Relaxed structures from a DFT study of C on O's site next to interstitial H in Ga2O3 (C2/m); at a 3-fold site of O

They can include metastable forms, forms that only their symmetry keeps from distorting, and reference structures, such as a clean host or a free molecule. Many lattices were held, and may come from another functional. Learned potentials proposed many of the starting structures, and made any amorphous part.

A supercell with the defect (1 C, 32 Ga, 1 H and 47 O atoms, charge +1), relaxed in r2SCAN:
81
Lattice="-7.5171 -1.5199 5.6388 -6.1283 7.5996 -0.0022 -4.7395 -7.5996 -5.6432" pbc="T T T"
O -8.755 -3.004 -5.291
Ga -6.904 -6.093 -4.583
Ga -6.916 -3.029 -4.584
O -5.009 -6.072 -4.289
O -11.173 -1.487 -4.274
Ga -10.203 -3.05 -4.05
Ga -4.026 -4.553 -3.984
Ga -10.16 0.001 -3.983
O -7.306 -7.608 -3.442
O -7.288 -4.56 -3.447
O -7.292 -1.499 -3.437
O -9.696 -3.047 -2.26
O -9.686 -6.087 -2.234
O -3.626 -1.483 -2.231
O -9.705 -0.014 -2.214
O -9.692 3.04 -2.211
Ga -6.839 -4.567 -1.672
Ga -12.968 -3.041 -1.696
Ga -6.871 -1.547 -1.674
Ga -12.963 -0.017 -1.674
Ga -6.932 1.506 -1.625
Ga -6.876 4.61 -1.614
O -11.929 -4.558 -1.517
O -5.849 -3.042 -1.379
O -11.972 -1.534 -1.378
O -11.983 1.512 -1.373
O -5.903 0.003 -1.205
Ga -10.039 -4.549 -1.074
Ga -3.949 -3.022 -1.074
Ga -10.069 -1.544 -1.085
Ga -3.877 0.009 -1.052
Ga -10.095 1.507 -1.071
Ga -10.033 -7.591 -1.036
O -6.032 3.033 -0.774
O -8.164 -4.553 -0.352
O -14.266 -3.036 -0.364
O -2.008 0.014 -0.38
O -8.273 1.38 -0.385
O -8.254 4.68 -0.416
O -8.185 -1.539 -0.346
O -14.285 0.012 -0.345
H -6.175 -0.045 0.217
O -10.212 -6.07 0.341
O -10.215 -3.059 0.339
O -4.106 -1.489 0.34
O -4.01 1.484 0.348
O -10.216 3.03 0.346
O -16.329 -1.501 0.362
O -10.298 -0.044 0.354
C -6.392 3.038 0.8
Ga -8.321 -3.047 1.046
Ga -14.461 -1.513 1.032
Ga -14.463 1.536 1.026
Ga -8.352 3.032 1.046
Ga -8.328 6.081 1.029
Ga -8.474 -0.023 1.051
O -6.36 -0.055 1.244
O -12.533 -4.559 1.328
O -6.408 -3.047 1.387
O -12.585 -1.525 1.393
O -12.581 1.536 1.402
Ga -11.561 -3.029 1.626
Ga -5.382 1.621 1.641
Ga -5.332 -1.6 1.714
Ga -11.617 0.002 1.656
Ga -11.543 3.024 1.658
O -8.65 -4.579 2.245
O -8.69 -1.533 2.215
O -14.765 0.036 2.239
O -8.729 1.481 2.208
O -8.768 4.567 2.192
O -11.237 0.041 3.453
O -11.162 2.994 3.454
O -11.052 6.074 3.468
Ga -8.178 -1.525 3.984
Ga -8.19 1.509 3.963
O -7.174 -0.004 4.196
O -13.321 4.552 4.28
Ga -11.415 4.545 4.62
Ga -11.357 1.522 4.673
O -9.497 1.515 5.282

A supercell with the defect (1 C, 32 Ga, 1 H and 47 O atoms, charge +1), relaxed in HSE06:
81
Lattice="-7.5171 -1.5199 5.6388 -6.1283 7.5996 -0.0022 -4.7395 -7.5996 -5.6432" pbc="T T T"
O -8.751 -3.007 -5.288
Ga -6.899 -6.093 -4.58
Ga -6.914 -3.028 -4.578
O -5.004 -6.071 -4.289
O -11.168 -1.484 -4.285
Ga -10.215 -3.051 -4.062
Ga -4.03 -4.552 -3.986
Ga -10.166 0.001 -3.986
O -7.281 -7.607 -3.44
O -7.264 -4.56 -3.443
O -7.269 -1.5 -3.43
O -9.731 -3.049 -2.268
O -9.721 -6.084 -2.243
O -3.651 -1.478 -2.233
O -9.733 -0.016 -2.215
O -9.713 3.042 -2.213
Ga -6.831 -4.567 -1.669
Ga -12.963 -3.04 -1.688
Ga -6.862 -1.549 -1.668
Ga -12.956 -0.015 -1.671
Ga -6.933 1.499 -1.619
Ga -6.877 4.618 -1.613
O -11.938 -4.557 -1.492
O -5.85 -3.043 -1.369
O -11.978 -1.533 -1.374
O -11.985 1.513 -1.371
O -5.908 0.001 -1.202
Ga -10.043 -4.548 -1.078
Ga -3.947 -3.019 -1.077
Ga -10.074 -1.546 -1.09
Ga -3.875 0.011 -1.052
Ga -10.097 1.508 -1.074
Ga -10.034 -7.591 -1.039
O -6.051 3.034 -0.766
O -8.168 -4.553 -0.365
O -14.272 -3.037 -0.371
O -8.189 -1.544 -0.358
O -14.29 0.013 -0.357
O -2.01 0.019 -0.393
O -8.279 1.366 -0.397
O -8.258 4.695 -0.429
H -6.174 -0.047 0.221
O -10.213 -3.06 0.348
O -10.207 -6.071 0.351
O -16.325 -1.501 0.375
O -4.102 -1.487 0.353
O -10.3 -0.047 0.369
O -4.005 1.49 0.353
O -10.206 3.028 0.362
C -6.393 3.038 0.768
Ga -8.317 -3.047 1.044
Ga -14.461 -1.514 1.037
Ga -14.461 1.536 1.028
Ga -8.325 6.08 1.032
Ga -8.482 -0.023 1.05
Ga -8.347 3.03 1.058
O -6.352 -0.057 1.239
O -12.529 -4.558 1.333
O -6.4 -3.05 1.383
O -12.582 -1.526 1.381
O -12.575 1.535 1.383
Ga -11.566 -3.028 1.623
Ga -5.388 1.626 1.629
Ga -5.337 -1.601 1.712
Ga -11.629 0.001 1.655
Ga -11.549 3.021 1.655
O -8.624 -4.579 2.247
O -8.661 -1.532 2.214
O -14.738 0.038 2.247
O -8.697 1.476 2.214
O -8.738 4.567 2.199
O -11.263 0.042 3.452
O -11.185 2.989 3.452
O -11.078 6.071 3.464
Ga -8.172 -1.523 3.985
Ga -8.177 1.508 3.97
O -7.178 -0.006 4.215
O -13.325 4.554 4.283
Ga -11.417 4.541 4.619
Ga -11.342 1.522 4.67
O -9.494 1.515 5.273

A supercell with the defect (1 C, 32 Ga, 1 H and 47 O atoms, charge +1), relaxed in PBEsol:
81
Lattice="-7.5171 -1.5199 5.6388 -6.1283 7.5996 -0.0022 -4.7395 -7.5996 -5.6432" pbc="T T T"
O -8.755 -3.006 -5.291
Ga -6.902 -6.093 -4.577
Ga -6.915 -3.03 -4.578
O -5.006 -6.073 -4.287
O -11.172 -1.488 -4.27
Ga -10.213 -3.058 -4.051
Ga -4.025 -4.553 -3.981
Ga -10.161 -0.002 -3.981
O -7.312 -7.607 -3.44
O -7.292 -4.56 -3.445
O -7.294 -1.498 -3.435
O -9.695 -3.047 -2.264
O -9.688 -6.086 -2.24
O -3.625 -1.482 -2.23
O -9.696 -0.014 -2.213
O -9.683 3.041 -2.209
Ga -6.837 -4.569 -1.673
Ga -12.968 -3.04 -1.696
Ga -6.874 -1.553 -1.674
Ga -12.961 -0.017 -1.675
Ga -6.945 1.505 -1.628
Ga -6.883 4.617 -1.617
O -11.93 -4.556 -1.525
O -5.849 -3.044 -1.378
O -11.974 -1.534 -1.374
O -11.984 1.511 -1.371
O -5.913 0.002 -1.188
Ga -10.04 -4.549 -1.08
Ga -3.948 -3.022 -1.072
Ga -10.069 -1.544 -1.088
Ga -3.869 0.01 -1.053
Ga -10.095 1.507 -1.07
Ga -10.033 -7.59 -1.041
O -6.046 3.033 -0.756
O -8.164 -4.554 -0.354
O -14.265 -3.037 -0.361
O -2.004 0.016 -0.377
O -8.275 1.377 -0.382
O -8.254 4.687 -0.414
O -8.185 -1.544 -0.347
O -14.285 0.012 -0.346
H -6.168 -0.041 0.167
O -10.211 -6.071 0.34
O -10.214 -3.061 0.339
O -4.107 -1.488 0.341
O -4.011 1.487 0.348
O -10.21 3.031 0.349
O -16.329 -1.502 0.363
O -10.295 -0.044 0.355
C -6.392 3.038 0.772
Ga -8.319 -3.047 1.048
Ga -14.459 -1.514 1.032
Ga -14.46 1.537 1.026
Ga -8.328 6.08 1.037
Ga -8.467 -0.024 1.059
Ga -8.343 3.031 1.059
O -6.363 -0.054 1.235
O -12.528 -4.559 1.326
O -6.405 -3.047 1.388
O -12.583 -1.524 1.397
O -12.577 1.538 1.402
Ga -11.56 -3.029 1.627
Ga -5.398 1.622 1.637
Ga -5.34 -1.591 1.714
Ga -11.616 0.004 1.655
Ga -11.541 3.026 1.659
O -8.654 -4.58 2.245
O -8.696 -1.535 2.217
O -14.764 0.036 2.238
O -8.738 1.48 2.213
O -8.777 4.568 2.196
O -11.241 0.04 3.453
O -11.158 2.993 3.455
O -11.048 6.074 3.467
Ga -8.175 -1.525 3.984
Ga -8.187 1.509 3.965
O -7.174 -0.004 4.196
O -13.322 4.552 4.28
Ga -11.415 4.543 4.617
Ga -11.348 1.522 4.672
O -9.491 1.516 5.286

A supercell with the defect (1 C, 32 Ga, 1 H and 47 O atoms, charge +1), relaxed in RPBE:
81
Lattice="-7.5171 -1.5199 5.6388 -6.1283 7.5996 -0.0022 -4.7395 -7.5996 -5.6432" pbc="T T T"
O -8.764 -3.002 -5.297
Ga -6.91 -6.095 -4.573
Ga -6.924 -3.03 -4.57
O -5.011 -6.075 -4.281
O -11.181 -1.491 -4.252
Ga -4.021 -4.554 -3.979
Ga -10.207 -3.06 -4.042
Ga -10.155 -0.004 -3.979
O -7.359 -7.61 -3.435
O -7.338 -4.563 -3.441
O -7.345 -1.497 -3.431
O -9.637 -3.046 -2.268
O -9.626 -6.088 -2.24
O -3.57 -1.489 -2.238
O -9.648 -0.013 -2.219
O -9.639 3.038 -2.217
Ga -6.846 -4.567 -1.677
Ga -12.976 -3.043 -1.706
Ga -6.877 -1.544 -1.677
Ga -12.97 -0.021 -1.678
O -11.913 -4.558 -1.582
Ga -6.946 1.506 -1.632
Ga -6.884 4.611 -1.621
O -5.844 -3.041 -1.399
O -11.968 -1.538 -1.385
O -11.983 1.51 -1.376
O -5.899 0.007 -1.209
Ga -10.03 -4.548 -1.085
Ga -3.943 -3.025 -1.08
Ga -10.06 -1.545 -1.097
Ga -3.867 0.008 -1.067
Ga -10.091 1.507 -1.077
Ga -10.026 -7.588 -1.045
O -6.03 3.032 -0.762
O -1.994 0.012 -0.366
O -8.267 1.384 -0.368
O -8.245 4.674 -0.401
O -8.152 -4.552 -0.338
O -14.25 -3.037 -0.349
O -8.176 -1.539 -0.332
O -14.273 0.014 -0.33
H -6.179 -0.039 0.217
O -10.226 -6.068 0.324
O -10.226 -3.06 0.323
O -16.341 -1.501 0.348
O -4.117 -1.491 0.325
O -10.312 -0.044 0.338
O -4.018 1.482 0.34
O -10.227 3.031 0.332
C -6.39 3.036 0.793
Ga -14.468 -1.513 1.041
Ga -14.471 1.538 1.033
Ga -8.337 6.079 1.04
Ga -8.328 -3.044 1.057
Ga -8.483 -0.023 1.067
Ga -8.345 3.03 1.057
O -6.37 -0.053 1.25
O -12.533 -4.559 1.325
O -6.412 -3.043 1.402
O -12.593 -1.524 1.428
O -12.595 1.541 1.457
Ga -11.554 -3.029 1.628
Ga -5.381 1.631 1.649
Ga -5.321 -1.597 1.72
Ga -11.612 0.006 1.658
Ga -11.532 3.029 1.662
O -8.709 -4.578 2.249
O -8.753 -1.536 2.225
O -14.822 0.038 2.241
O -8.794 1.484 2.215
O -8.829 4.565 2.195
O -11.178 0.041 3.445
O -11.104 2.997 3.451
O -10.995 6.078 3.465
Ga -8.181 -1.526 3.981
Ga -8.199 1.511 3.957
O -7.164 -0.003 4.155
O -13.313 4.549 4.263
Ga -11.403 4.545 4.612
Ga -11.351 1.523 4.666
O -9.482 1.517 5.296
